Relaxed structures: Im-3m Nb(100) on P-4m2 CdZnTe2(100) [zincblende (110)]

8 cells of Nb(100) on 3 of CdZnTe2(100), with [001] along [001]; the film is strained by +0.9% and −3.1% in the plane and +1.5% along its normal. The learned potential PET-MAD placed the film on the substrate, for up to three pairs of terminations. DFT then relaxed up to 6 Å on each side of the interface, with the rest of the substrate held and the rest of the film rigid, and the same atoms of each slab alone.

The interface (Cd15Nb56Te30Zn15), relaxed in r2SCAN+rVV10:
116
Lattice="0 6.3806 0 -13.2915 0 0 0 0 44.8" pbc="T T F"
Te -11.08 4.465 6.552
Te -6.65 4.465 6.552
Te -2.219 4.465 6.552
Cd -8.865 5.92 7.271
Cd -4.434 5.92 7.271
Cd -0.004 5.92 7.271
Te -8.864 1.747 8.917
Te -4.434 1.747 8.917
Te -0.003 1.747 8.917
Zn -11.079 3.23 8.858
Zn -6.648 3.23 8.858
Zn -2.218 3.23 8.858
Cd -8.861 0 11.121
Cd -4.431 0 11.121
Cd 0 0 11.121
Te -11.076 4.653 11.121
Te -6.646 4.653 11.121
Te -2.215 4.653 11.121
Te -8.861 1.727 13.336
Te -4.431 1.727 13.336
Te 0 1.727 13.336
Zn -11.076 3.19 13.336
Zn -6.646 3.19 13.336
Zn -2.215 3.19 13.336
Cd -8.861 0 15.552
Cd -4.431 0 15.552
Cd 0 0 15.552
Te -11.076 4.653 15.552
Te -6.646 4.653 15.552
Te -2.215 4.653 15.552
Te -8.861 1.727 17.767
Te -4.431 1.727 17.767
Te 0 1.727 17.767
Zn -11.076 3.19 17.767
Zn -6.646 3.19 17.767
Zn -2.215 3.19 17.767
Cd -8.861 0 19.982
Cd -4.431 0 19.982
Cd 0 0 19.982
Te -11.076 4.653 19.982
Te -6.646 4.653 19.982
Te -2.215 4.653 19.982
Te -8.873 1.785 22.148
Te -4.42 1.784 22.15
Zn -11.1 3.192 22.216
Zn -6.646 3.215 22.193
Zn -2.195 3.194 22.218
Te -0.002 1.662 22.263
Te -6.646 4.877 24.2
Cd -9.065 6.304 24.175
Cd -4.229 6.309 24.182
Cd 0.001 6.12 24.322
Te -11.082 4.401 24.592
Te -2.213 4.405 24.594
Te -9.683 1.155 26.775
Te -3.624 1.164 26.785
Zn -6.671 4.244 26.768
Te -0.005 1.179 26.878
Zn -9.636 4.306 27.062
Zn -3.659 4.302 27.064
Nb -8.074 2.663 28.539
Nb -5.247 2.677 28.538
Nb -11.585 2.786 28.486
Nb -1.72 2.776 28.494
Nb -11.56 5.897 28.484
Nb -1.732 5.89 28.485
Nb -8.092 5.963 28.545
Nb -5.207 5.957 28.545
Nb -0.005 1.149 30.028
Nb -3.33 1.145 30.072
Nb -9.973 1.152 30.074
Nb -9.944 4.34 30.101
Nb -3.358 4.335 30.101
Nb -0.004 4.347 30.109
Nb -6.649 1.135 30.284
Nb -6.653 4.335 30.26
Nb -1.652 2.748 31.737
Nb -11.653 2.752 31.736
Nb -11.648 5.948 31.737
Nb -1.65 5.945 31.738
Nb -8.362 2.761 31.788
Nb -4.943 2.762 31.788
Nb -8.362 5.924 31.794
Nb -4.934 5.923 31.792
Nb -9.973 1.163 33.457
Nb -6.65 1.163 33.457
Nb -3.327 1.163 33.457
Nb -0.004 1.163 33.457
Nb -9.973 4.354 33.457
Nb -6.65 4.354 33.457
Nb -3.327 4.354 33.457
Nb -0.004 4.354 33.457
Nb -11.634 2.759 35.138
Nb -8.312 2.759 35.138
Nb -4.989 2.759 35.138
Nb -1.666 2.759 35.138
Nb -11.634 5.949 35.138
Nb -8.312 5.949 35.138
Nb -4.989 5.949 35.138
Nb -1.666 5.949 35.138
Nb -9.975 1.161 36.81
Nb -6.652 1.161 36.81
Nb -3.329 1.161 36.81
Nb -0.006 1.161 36.81
Nb -9.975 4.351 36.81
Nb -6.652 4.351 36.81
Nb -3.329 4.351 36.81
Nb -0.006 4.351 36.81
Nb -11.638 2.754 38.316
Nb -8.315 2.754 38.316
Nb -4.992 2.754 38.316
Nb -1.669 2.754 38.316
Nb -11.638 5.944 38.316
Nb -8.315 5.944 38.316
Nb -4.992 5.944 38.316
Nb -1.669 5.944 38.316

The strained slab of Im-3m Nb(100) alone (Nb56), relaxed in r2SCAN+rVV10:
56
Lattice="0 6.3806 0 -13.2915 0 0 0 0 23.04" pbc="T T F"
Nb -11.634 2.771 6.672
Nb -8.311 2.771 6.672
Nb -4.988 2.771 6.672
Nb -1.665 2.771 6.672
Nb -11.634 5.961 6.672
Nb -8.311 5.961 6.672
Nb -4.988 5.961 6.672
Nb -1.665 5.961 6.672
Nb -9.973 1.177 8.164
Nb -6.65 1.177 8.164
Nb -3.327 1.177 8.164
Nb -0.004 1.177 8.164
Nb -9.973 4.367 8.164
Nb -6.65 4.367 8.164
Nb -3.327 4.367 8.164
Nb -0.004 4.367 8.164
Nb -11.633 2.773 9.824
Nb -8.31 2.773 9.824
Nb -4.988 2.773 9.824
Nb -1.665 2.773 9.824
Nb -11.633 5.963 9.824
Nb -8.31 5.963 9.824
Nb -4.988 5.963 9.824
Nb -1.665 5.963 9.824
Nb -9.972 1.179 11.518
Nb -6.649 1.179 11.518
Nb -3.326 1.179 11.518
Nb -0.003 1.179 11.518
Nb -9.972 4.369 11.518
Nb -6.649 4.369 11.518
Nb -3.326 4.369 11.518
Nb -0.003 4.369 11.518
Nb -11.633 2.774 13.198
Nb -8.31 2.774 13.198
Nb -4.987 2.774 13.198
Nb -1.664 2.774 13.198
Nb -11.633 5.964 13.198
Nb -8.31 5.964 13.198
Nb -4.987 5.964 13.198
Nb -1.664 5.964 13.198
Nb -9.973 1.176 14.871
Nb -6.65 1.176 14.871
Nb -3.327 1.176 14.871
Nb -0.004 1.176 14.871
Nb -9.973 4.366 14.871
Nb -6.65 4.366 14.871
Nb -3.327 4.366 14.871
Nb -0.004 4.366 14.871
Nb -11.636 2.769 16.377
Nb -8.313 2.769 16.377
Nb -4.991 2.769 16.377
Nb -1.668 2.769 16.377
Nb -11.636 5.96 16.377
Nb -8.313 5.96 16.377
Nb -4.991 5.96 16.377
Nb -1.668 5.96 16.377

The interface (Cd15Nb56Te30Zn15), relaxed in r2SCAN+rVV10:
116
Lattice="0 6.3806 0 -13.2915 0 0 0 0 46.08" pbc="T T F"
Te -8.863 1.645 7.036
Te -4.432 1.645 7.036
Te -0.002 1.645 7.036
Zn -11.079 2.778 7.825
Zn -6.649 2.778 7.825
Zn -2.219 2.778 7.825
Cd -13.29 0.088 9.38
Cd -8.86 0.088 9.38
Cd -4.429 0.088 9.38
Te -11.077 4.718 9.55
Te -6.646 4.718 9.55
Te -2.216 4.718 9.55
Te -8.861 1.727 11.705
Te -4.431 1.727 11.705
Te 0 1.727 11.705
Zn -11.076 3.19 11.705
Zn -6.646 3.19 11.705
Zn -2.215 3.19 11.705
Cd -8.861 0 13.92
Cd -4.431 0 13.92
Cd 0 0 13.92
Te -11.076 4.653 13.92
Te -6.646 4.653 13.92
Te -2.215 4.653 13.92
Te -8.861 1.727 16.135
Te -4.431 1.727 16.135
Te 0 1.727 16.135
Zn -11.076 3.19 16.135
Zn -6.646 3.19 16.135
Zn -2.215 3.19 16.135
Cd -8.861 0 18.351
Cd -4.431 0 18.351
Cd 0 0 18.351
Te -11.076 4.653 18.351
Te -6.646 4.653 18.351
Te -2.215 4.653 18.351
Te -8.861 1.727 20.566
Te -4.431 1.727 20.566
Te 0 1.727 20.566
Zn -11.076 3.19 20.566
Zn -6.646 3.19 20.566
Zn -2.215 3.19 20.566
Te -11.084 4.727 22.736
Te -6.632 4.736 22.728
Cd -4.352 6.328 22.724
Cd -0.066 6.33 22.725
Cd -8.861 0.083 22.864
Te -2.209 4.523 22.855
Te -8.849 2.084 24.834
Zn -11.302 3.204 24.866
Zn -6.404 3.224 24.86
Zn -2.198 2.953 25.031
Te -4.412 1.489 25.061
Te 0.001 1.468 25.075
Cd -8.85 0.689 27.21
Cd -11.941 0.772 27.544
Cd -5.746 0.832 27.53
Te -11.794 4.044 27.491
Te -5.901 4.081 27.483
Te -2.201 4.073 27.524
Nb -10.327 2.416 29.35
Nb -7.394 2.476 29.336
Nb -3.89 2.474 29.27
Nb -0.498 2.472 29.272
Nb -10.22 5.568 29.3
Nb -3.863 5.629 29.297
Nb -0.558 5.625 29.298
Nb -7.424 5.65 29.302
Nb -12.14 0.835 30.871
Nb -5.533 0.842 30.87
Nb -2.193 0.855 30.883
Nb -12.149 4.038 30.855
Nb -5.526 4.037 30.857
Nb -2.192 4.033 30.853
Nb -8.834 4.023 31.048
Nb -8.837 0.844 31.055
Nb -3.843 2.425 32.513
Nb -0.532 2.429 32.516
Nb -3.838 5.626 32.518
Nb -0.533 5.632 32.513
Nb -10.548 2.413 32.569
Nb -7.119 2.423 32.563
Nb -10.538 5.623 32.562
Nb -7.124 5.637 32.564
Nb -12.155 0.828 34.237
Nb -8.832 0.828 34.237
Nb -5.509 0.828 34.237
Nb -2.186 0.828 34.237
Nb -12.155 4.018 34.237
Nb -8.832 4.018 34.237
Nb -5.509 4.018 34.237
Nb -2.186 4.018 34.237
Nb -10.493 2.423 35.918
Nb -7.17 2.423 35.918
Nb -3.847 2.423 35.918
Nb -0.524 2.423 35.918
Nb -10.493 5.614 35.918
Nb -7.17 5.614 35.918
Nb -3.847 5.614 35.918
Nb -0.524 5.614 35.918
Nb -12.156 0.825 37.591
Nb -8.833 0.825 37.591
Nb -5.51 0.825 37.591
Nb -2.187 0.825 37.591
Nb -12.156 4.016 37.591
Nb -8.833 4.016 37.591
Nb -5.51 4.016 37.591
Nb -2.187 4.016 37.591
Nb -10.496 2.419 39.096
Nb -7.174 2.419 39.096
Nb -3.851 2.419 39.096
Nb -0.528 2.419 39.096
Nb -10.496 5.609 39.096
Nb -7.174 5.609 39.096
Nb -3.851 5.609 39.096
Nb -0.528 5.609 39.096
